Relaxed crystal structures

MnCoSi (P-62m), relaxed in r2SCAN:
{"group": "P-62m", "cell": {"a": 6.145, "c": 3.298}, "sites": [["Mn", "3g", 0.5946, 0, 0.5], ["Co", "3f", 0.2528, 0, 0], ["Si", "2c", "1/3", "2/3", 0], ["Si", "1b", 0, 0, 0.5]]}

Mn3Co2Si3 (P63/mcm), relaxed in r2SCAN:
{"group": "P6_3/mcm", "cell": {"a": 6.792, "c": 4.755}, "sites": [["Mn", "6g", 0.2371, 0, 0.25], ["Co", "4d", "1/3", "2/3", 0], ["Si", "6g", 0.5931, 0, 0.25]]}

Mn4Co2Si3 (Amm2), relaxed in r2SCAN:
{"group": "Amm2", "cell": {"a": 3.067, "b": 11.056, "c": 6.436}, "sites": [["Mn", "2a", 0, 0, 0.255], ["Co", "4d", 0, 0.132, 0.857], ["Mn", "2b", 0.5, 0, 0.5979], ["Mn", "4e", 0.5, 0.3016, 0.6861], ["Si", "4d", 0, 0.3336, -0.0116], ["Si", "2b", 0.5, 0, -0.0143]]}

MnCoSi (P4/nmm), relaxed in r2SCAN:
{"group": "P4/nmm", "origin": 2, "cell": {"a": 3.626, "c": 5.803}, "sites": [["Co", "2a", 0.75, 0.25, 0], ["Mn", "2c", 0.25, 0.25, 0.67], ["Si", "2c", 0.25, 0.25, 0.2323]]}
